Relaxed structures: Pa-3 ZnSe2(110) on Fm-3m HfO2(110)

1 cell of ZnSe2(110) on 3 of HfO2(110), with [001] along [1-1-2]; the film is strained by −1.8% and −1.8% in the plane and +1.4% along its normal. The learned potential PET-MAD placed the film on the substrate, for up to three pairs of terminations. DFT then relaxed up to 6 Å on each side of the interface, with the rest of the substrate held and the rest of the film rigid, and the same atoms of each slab alone.

The interface (33 Hf, 66 O, 40 Se and 20 Zn atoms), relaxed in r2SCAN+rVV10:
159
Lattice="3.5624 5.0379 0 -7.1247 5.0379 0 0 0 56" pbc="T T F"
O -5.343 3.824 7.023
O -1.781 3.824 7.023
O 1.782 3.824 7.023
O -5.343 6.25 7.026
O -1.781 6.25 7.026
O 1.782 6.25 7.026
Hf -3.561 5.034 7.28
Hf 0.001 5.034 7.28
Hf -3.561 10.072 7.28
Hf -1.779 2.517 8.678
Hf -5.342 7.554 8.678
Hf -1.779 7.554 8.678
O -3.56 3.763 8.849
O 0.002 3.763 8.849
O -3.56 8.801 8.849
O 0.001 1.262 8.85
O -3.561 6.3 8.85
O 0.001 6.3 8.85
O -1.78 1.262 10.63
O -5.343 3.783 10.63
O -1.781 3.783 10.63
O 1.782 3.783 10.63
O -5.343 6.3 10.63
O -1.78 6.3 10.63
Hf -0.001 0 10.702
Hf -3.563 5.038 10.702
Hf -0.001 5.038 10.702
O 0 1.26 12.415
Hf -1.781 2.519 12.415
Hf 1.781 2.519 12.415
O -3.562 3.778 12.415
O 0 3.779 12.415
O -3.562 6.297 12.415
O 0 6.297 12.415
Hf -1.781 7.557 12.415
O -3.562 8.816 12.415
Hf 0 0 14.197
O -1.781 1.259 14.197
O -5.344 3.778 14.197
O -1.781 3.778 14.197
O 1.781 3.779 14.197
Hf -3.562 5.038 14.197
Hf 0 5.038 14.197
O -5.343 6.297 14.197
O -1.781 6.297 14.197
O 0 1.26 15.978
Hf -1.781 2.519 15.978
Hf 1.781 2.519 15.978
O -3.562 3.778 15.978
O 0 3.779 15.978
O -3.562 6.297 15.978
O 0 6.297 15.978
Hf -1.781 7.557 15.978
O -3.562 8.816 15.978
Hf 0 0 17.759
O -1.781 1.259 17.759
O -5.344 3.778 17.759
O -1.781 3.778 17.759
O 1.781 3.779 17.759
Hf -3.562 5.038 17.759
Hf 0 5.038 17.759
O -5.343 6.297 17.759
O -1.781 6.297 17.759
O 0 1.26 19.54
Hf -1.781 2.519 19.54
Hf 1.781 2.519 19.54
O -3.562 3.778 19.54
O 0 3.779 19.54
O -3.562 6.297 19.54
O 0 6.297 19.54
Hf -1.781 7.557 19.54
O -3.562 8.816 19.54
O -1.787 6.127 21.232
O 1.818 3.679 21.265
Hf -3.502 5.037 21.289
Hf 3.532 5.028 21.313
O -5.305 6.178 21.315
O -1.675 3.62 21.408
Hf -0.02 5.032 21.366
O 1.738 6.169 21.351
O -1.929 8.676 21.4
O 0.025 1.438 22.982
O -3.564 3.862 23.023
Hf -5.323 7.561 22.99
O -3.532 6.393 23.095
O -0.131 6.47 23.093
Hf -1.886 2.442 23.19
O 0.313 3.982 23.278
Hf -1.819 7.742 23.302
O -3.762 8.976 23.337
O -5.281 4.173 24.738
Hf -3.408 5.092 24.738
O 1.801 5.974 24.72
Hf 0.192 0.364 24.837
O -1.825 3.847 24.758
Hf -0.115 5.14 24.95
O -1.834 6.407 24.969
O -5.483 6.862 24.971
O 0.339 3.978 26.51
Se -0.257 7.356 26.748
Zn 1.946 2.857 26.83
Se -4.001 5.709 27.427
Se -3.548 9.669 27.364
Zn -0.717 4.333 28.067
Se -2.409 2.624 28.626
Se -2.01 6.425 28.554
Zn -0.697 0.768 29.467
Se 1.371 2.256 29.736
Se 0.694 4.484 30.033
Zn -4.118 3.531 30.317
Se -2.861 5.491 30.863
Se -2.89 9.111 31.068
Se -1.332 2.029 32.066
Zn -4.346 7.11 32.1
Zn -0.863 4.523 32.152
Se -0.115 7.065 32.205
Se -5.718 5.148 33.071
Se 1.406 3.89 33.385
Zn -0.762 0.815 34.352
Zn -4.325 3.333 34.356
Se -2.151 4.741 34.354
Se -2.935 6.957 34.353
Se 0.631 2.776 35.321
Se 0.631 6.554 35.637
Se -4.936 4.584 36.606
Zn -0.762 4.59 36.607
Zn -4.326 7.109 36.603
Se -3.716 9.637 36.602
Se -2.155 2.629 37.574
Se -2.156 6.409 37.887
Zn -0.763 0.814 38.859
Se 1.412 2.222 38.856
Zn -4.324 3.333 38.854
Se 0.627 4.438 38.855
Se -2.931 5.295 39.824
Se -2.932 9.073 40.139
Se -1.374 2.065 41.109
Zn -0.764 4.59 41.106
Zn -4.325 7.109 41.109
Se -0.154 7.118 41.105
Se -5.718 5.148 42.076
Se 1.406 3.89 42.389
Zn -0.762 0.815 43.356
Zn -4.325 3.333 43.361
Se -2.151 4.741 43.358
Se -2.935 6.957 43.358
Se 0.624 2.795 44.34
Se 0.623 6.558 44.58
Se -4.949 4.592 45.507
Se -3.733 9.56 45.54
Zn -0.646 4.7 45.755
Zn -4.43 7.093 45.835
Se -2.184 2.708 46.493
Se -2.26 6.393 47.145
Zn -0.769 0.92 47.441
Zn -4.312 3.405 47.581
Se 1.31 2.197 48.027
Se 0.719 4.517 47.952
Se -3.099 5.02 48.925

The strained slab of Pa-3 ZnSe2(110) alone (40 Se and 20 Zn atoms), relaxed in r2SCAN+rVV10:
60
Lattice="3.5624 5.0379 0 -7.1247 5.0379 0 0 0 35.84" pbc="T T F"
Se 0.62 6.58 6.717
Se -3.594 9.819 7.583
Se -4.76 4.986 7.672
Zn -0.54 4.935 8.082
Zn -4.098 7.436 8.225
Se -1.976 2.832 8.503
Se -1.945 6.7 9.144
Zn -0.617 0.986 9.78
Zn -4.147 3.799 9.869
Se 1.487 2.481 10.115
Se 0.753 4.713 10.168
Se -2.799 5.593 11.057
Se -2.794 9.373 11.3
Se -1.238 2.327 12.258
Zn -4.168 7.415 12.337
Se -0.026 7.444 12.253
Zn -0.66 4.873 12.377
Se -5.588 5.44 13.252
Se 1.536 4.182 13.565
Zn -0.632 1.107 14.532
Zn -4.196 3.625 14.537
Se -2.021 5.033 14.534
Se -2.806 7.249 14.534
Se 0.76 3.068 15.502
Se 0.76 6.846 15.817
Se -4.807 4.876 16.787
Zn -0.633 4.882 16.787
Zn -4.197 7.401 16.784
Se -3.587 9.929 16.783
Se -2.026 2.921 17.754
Se -2.027 6.701 18.067
Zn -0.633 1.106 19.039
Se 1.541 2.514 19.036
Zn -4.195 3.626 19.035
Se 0.757 4.73 19.036
Se -2.802 5.587 20.004
Se -2.802 9.365 20.32
Se -1.244 2.357 21.289
Zn -0.634 4.882 21.286
Zn -4.195 7.401 21.29
Se -0.025 7.41 21.285
Se -5.588 5.44 22.257
Se 1.536 4.182 22.57
Zn -0.632 1.107 23.537
Zn -4.196 3.625 23.541
Se -2.021 5.033 23.539
Se -2.806 7.249 23.538
Se 0.754 3.087 24.521
Se 0.753 6.85 24.761
Se -4.819 4.884 25.687
Se -3.604 9.852 25.72
Zn -0.517 4.992 25.936
Zn -4.301 7.385 26.016
Se -2.055 3 26.674
Se -2.131 6.685 27.325
Zn -0.639 1.212 27.622
Zn -4.183 3.698 27.762
Se 0.848 4.809 28.133
Se 1.44 2.489 28.207
Se -2.97 5.312 29.105
